Relaxed structures from a DFT study of Ti (P63/mmc); in shear on (10-10) along [-12-10]

They can include metastable forms, forms that only their symmetry keeps from distorting, and reference structures, such as a clean host or a free molecule. Many lattices were held, and may come from another functional.

The crystal (Ti), relaxed in r2SCAN with its shear strain held at 1.4% and its other strains free:
{"group": "P2_1/m", "cell": {"a": 2.919, "b": 4.637, "c": 2.936, "beta": 119.39}, "sites": [["Ti", "2e", 0.1667, 0.25, 0.8293]]}

The crystal (Ti), relaxed in r2SCAN with its shear strain held at 3.5% and its other strains free:
{"group": "P2_1/m", "cell": {"a": 2.895, "b": 4.634, "c": 2.936, "beta": 118.45}, "sites": [["Ti", "2e", 0.1669, 0.25, 0.8234]]}

The crystal (Ti), relaxed in r2SCAN with its shear strain held at 7% and its other strains free:
{"group": "P2_1/m", "cell": {"a": 2.864, "b": 4.615, "c": 2.933, "beta": 116.73}, "sites": [["Ti", "2e", 0.3302, 0.75, 0.1846]]}

The crystal (Ti), relaxed in r2SCAN with its shear strain held at 14% and its other strains free:
{"group": "P2_1/m", "cell": {"a": 2.868, "b": 4.473, "c": 2.923, "beta": 112.67}, "sites": [["Ti", "2e", 0.3146, 0.75, 0.6913]]}

The crystal (Ti), relaxed in r2SCAN with its shear strain held at 8.75% and its other strains free:
{"group": "P2_1/m", "cell": {"a": 2.854, "b": 4.6, "c": 2.929, "beta": 115.79}, "sites": [["Ti", "2e", 0.3274, 0.75, 0.6875]]}

The crystal (Ti), relaxed in r2SCAN with its shear strain held at 12.25% and its other strains free:
{"group": "P2_1/m", "cell": {"a": 2.861, "b": 4.52, "c": 2.923, "beta": 113.71}, "sites": [["Ti", "2e", 0.3184, 0.75, 0.6901]]}

The crystal (Ti), relaxed in r2SCAN with its shear strain held at 11.37% and its other strains free:
{"group": "P2_1/m", "cell": {"a": 2.857, "b": 4.544, "c": 2.924, "beta": 114.25}, "sites": [["Ti", "2e", 0.3207, 0.75, 0.6896]]}

The crystal (Ti), relaxed in r2SCAN with its shear strain held at 10.5% and its other strains free:
{"group": "P2_1/m", "cell": {"a": 2.854, "b": 4.567, "c": 2.926, "beta": 114.77}, "sites": [["Ti", "2e", 0.323, 0.75, 0.689]]}

The crystal (Ti), relaxed in PBEsol with its shear strain held at 1.4% and its other strains free:
{"group": "P2_1/m", "cell": {"a": 2.885, "b": 4.589, "c": 2.902, "beta": 119.38}, "sites": [["Ti", "2e", 0.3332, 0.75, 0.171]]}

The crystal (Ti), relaxed in PBEsol with its shear strain held at 3.5% and its other strains free:
{"group": "P2_1/m", "cell": {"a": 2.863, "b": 4.582, "c": 2.901, "beta": 118.42}, "sites": [["Ti", "2e", 0.3324, 0.75, 0.1772]]}

The crystal (Ti), relaxed in PBEsol with its shear strain held at 7% and its other strains free:
{"group": "P2_1/m", "cell": {"a": 2.839, "b": 4.553, "c": 2.895, "beta": 116.61}, "sites": [["Ti", "2e", 0.3275, 0.75, 0.684]]}

The crystal (Ti), relaxed in PBEsol with its shear strain held at 10.5% and its other strains free:
{"group": "P2_1/m", "cell": {"a": 2.841, "b": 4.479, "c": 2.89, "beta": 114.56}, "sites": [["Ti", "2e", 0.3191, 0.75, 0.1872]]}

The crystal (Ti), relaxed in PBEsol with its shear strain held at 14% and its other strains free:
{"group": "P2_1/m", "cell": {"a": 2.845, "b": 4.409, "c": 2.883, "beta": 112.52}, "sites": [["Ti", "2e", 0.3127, 0.75, 0.6907]]}

The crystal (Ti), relaxed in PBEsol with its shear strain held at 8.75% and its other strains free:
{"group": "P2_1/m", "cell": {"a": 2.839, "b": 4.519, "c": 2.892, "beta": 115.59}, "sites": [["Ti", "2e", 0.323, 0.75, 0.1857]]}

The crystal (Ti), relaxed in RPBE with its shear strain held at 1.4% and its other strains free:
{"group": "P2_1/m", "cell": {"a": 2.948, "b": 4.693, "c": 2.965, "beta": 119.39}, "sites": [["Ti", "2e", 0.3332, 0.75, 0.6705]]}

The crystal (Ti), relaxed in RPBE with its shear strain held at 3.5% and its other strains free:
{"group": "P2_1/m", "cell": {"a": 2.925, "b": 4.688, "c": 2.965, "beta": 118.42}, "sites": [["Ti", "2e", 0.3325, 0.75, 0.6761]]}

The crystal (Ti), relaxed in RPBE with its shear strain held at 7% and its other strains free:
{"group": "P2_1/m", "cell": {"a": 2.898, "b": 4.665, "c": 2.959, "beta": 116.64}, "sites": [["Ti", "2e", 0.3282, 0.75, 0.6829]]}

The crystal (Ti), relaxed in RPBE with its shear strain held at 8.75% and its other strains free:
{"group": "P2_1/m", "cell": {"a": 2.893, "b": 4.641, "c": 2.956, "beta": 115.67}, "sites": [["Ti", "2e", 0.3248, 0.75, 0.6852]]}

The crystal (Ti), relaxed in RPBE with its shear strain held at 14% and its other strains free:
{"group": "P2_1/m", "cell": {"a": 2.901, "b": 4.528, "c": 2.949, "beta": 112.6}, "sites": [["Ti", "2e", 0.3142, 0.75, 0.6901]]}

The crystal (Ti), relaxed in RPBE with its shear strain held at 12.25% and its other strains free:
{"group": "P2_1/m", "cell": {"a": 2.898, "b": 4.564, "c": 2.951, "beta": 113.61}, "sites": [["Ti", "2e", 0.3172, 0.75, 0.6883]]}

The crystal (Ti), relaxed in RPBE with its shear strain held at 11.37% and its other strains free:
{"group": "P2_1/m", "cell": {"a": 2.896, "b": 4.584, "c": 2.952, "beta": 114.13}, "sites": [["Ti", "2e", 0.319, 0.75, 0.6876]]}

The crystal (Ti), relaxed in RPBE with its shear strain held at 10.5% and its other strains free:
{"group": "P2_1/m", "cell": {"a": 2.895, "b": 4.603, "c": 2.953, "beta": 114.64}, "sites": [["Ti", "2e", 0.3208, 0.75, 0.6867]]}
